Relaxed crystal structures

GdCu2Si2 (I4/mmm), relaxed in r2SCAN+rVV10:
{"group": "I4/mmm", "cell": {"a": 3.98, "c": 9.857}, "sites": [["Gd", "2a", 0, 0, 0], ["Cu", "4d", 0, 0.5, 0.25], ["Si", "4e", 0, 0, 0.3805]]}

GdFeSi (P4/nmm), relaxed in r2SCAN+rVV10:
{"group": "P4/nmm", "origin": 2, "cell": {"a": 3.85, "c": 7.383}, "sites": [["Gd", "2c", 0.25, 0.25, 0.656], ["Fe", "2a", 0.75, 0.25, 0], ["Si", "2c", 0.25, 0.25, 0.1992]]}

YFeSi (P4/nmm), no spin, relaxed in r2SCAN+rVV10:
{"group": "P4/nmm", "origin": 2, "cell": {"a": 4.031, "c": 6.425}, "sites": [["Y", "2c", 0.25, 0.25, 0.6869], ["Fe", "2a", 0.75, 0.25, 0], ["Si", "2c", 0.25, 0.25, 0.1762]]}

GdRh2Si2 (I4/mmm), relaxed in r2SCAN+rVV10:
{"group": "I4/mmm", "cell": {"a": 4.041, "c": 9.981}, "sites": [["Gd", "2a", 0, 0, 0], ["Rh", "4d", 0, 0.5, 0.25], ["Si", "4e", 0, 0, 0.3769]]}

GdNiSi2 (Cmcm), relaxed in r2SCAN+rVV10:
{"group": "Cmcm", "cell": {"a": 4.021, "b": 16.289, "c": 3.969}, "sites": [["Gd", "4c", 0, 0.1064, 0.25], ["Ni", "4c", 0, 0.3209, 0.25], ["Si", "4c", 0, 0.4595, 0.25], ["Si", "4c", 0, 0.7502, 0.25]]}

GdNiRhSi2 (I-4m2), relaxed in r2SCAN+rVV10:
{"group": "I-4m2", "cell": {"a": 3.98, "c": 9.887}, "sites": [["Gd", "2a", 0, 0, 0], ["Ni", "2c", 0, 0.5, 0.25], ["Rh", "2d", 0, 0.5, 0.75], ["Si", "4e", 0, 0, 0.3768]]}

GdCu2Ge2 (I4/mmm), relaxed in r2SCAN+rVV10:
{"group": "I4/mmm", "cell": {"a": 4.046, "c": 10.187}, "sites": [["Gd", "2a", 0, 0, 0], ["Cu", "4d", 0, 0.5, 0.25], ["Ge", "4e", 0, 0, 0.3794]]}

Gd2Cu4GeSi3 (P4mm), relaxed in r2SCAN+rVV10:
{"group": "P4mm", "cell": {"a": 3.995, "c": 9.943}, "sites": [["Gd", "1a", 0, 0, 0], ["Gd", "1b", 0.5, 0.5, 0.4955], ["Cu", "2c", 0.5, 0, 0.2471], ["Cu", "2c", 0.5, 0, 0.7542], ["Si", "1b", 0.5, 0.5, 0.118], ["Si", "1b", 0.5, 0.5, 0.8809], ["Si", "1a", 0, 0, 0.3739], ["Ge", "1a", 0, 0, 0.6156]]}

Gd5Cu10Ge3Si7 (I4mm), relaxed in r2SCAN+rVV10:
{"group": "I4mm", "cell": {"a": 3.994, "c": 49.895}, "sites": [["Gd", "2a", 0, 0, 0.0495], ["Gd", "2a", 0, 0, 0.6501], ["Gd", "2a", 0, 0, 0.2489], ["Gd", "2a", 0, 0, 0.8496], ["Gd", "2a", 0, 0, 0.4485], ["Cu", "4b", 0, 0.5, 0.0002], ["Cu", "4b", 0, 0.5, 0.101], ["Cu", "4b", 0, 0.5, 0.1994], ["Cu", "4b", 0, 0.5, 0.3006], ["Cu", "4b", 0, 0.5, 0.3989], ["Si", "2a", 0, 0, 0.5252], ["Ge", "2a", 0, 0, 0.5733], ["Si", "2a", 0, 0, 0.1264], ["Si", "2a", 0, 0, 0.1736], ["Si", "2a", 0, 0, 0.7248], ["Ge", "2a", 0, 0, 0.7729], ["Si", "2a", 0, 0, 0.3259], ["Si", "2a", 0, 0, 0.3731], ["Si", "2a", 0, 0, 0.9243], ["Ge", "2a", 0, 0, 0.9724]]}

Gd2Cu4GeSi3 (P4/mmm), relaxed in r2SCAN+rVV10:
{"group": "P4/mmm", "cell": {"a": 3.995, "c": 19.9}, "sites": [["Gd", "1a", 0, 0, 0], ["Gd", "1b", 0, 0, 0.5], ["Gd", "2h", 0.5, 0.5, 0.2533], ["Cu", "4i", 0, 0.5, 0.1302], ["Cu", "4i", 0, 0.5, 0.3765], ["Ge", "2h", 0.5, 0.5, 0.0617], ["Si", "2g", 0, 0, 0.1936], ["Si", "2g", 0, 0, 0.3121], ["Si", "2h", 0.5, 0.5, 0.4408]]}

Gd2Cu4GeSi3 (P4/mmm), relaxed in r2SCAN+rVV10:
{"group": "P4/mmm", "cell": {"a": 5.655, "c": 9.932}, "sites": [["Gd", "2f", 0, 0.5, 0], ["Gd", "1b", 0, 0, 0.5], ["Gd", "1d", 0.5, 0.5, 0.5], ["Cu", "8r", 0.2576, 0.2576, 0.2534], ["Ge", "2g", 0, 0, 0.1243], ["Si", "2h", 0.5, 0.5, 0.1178], ["Si", "4i", 0, 0.5, 0.3812]]}
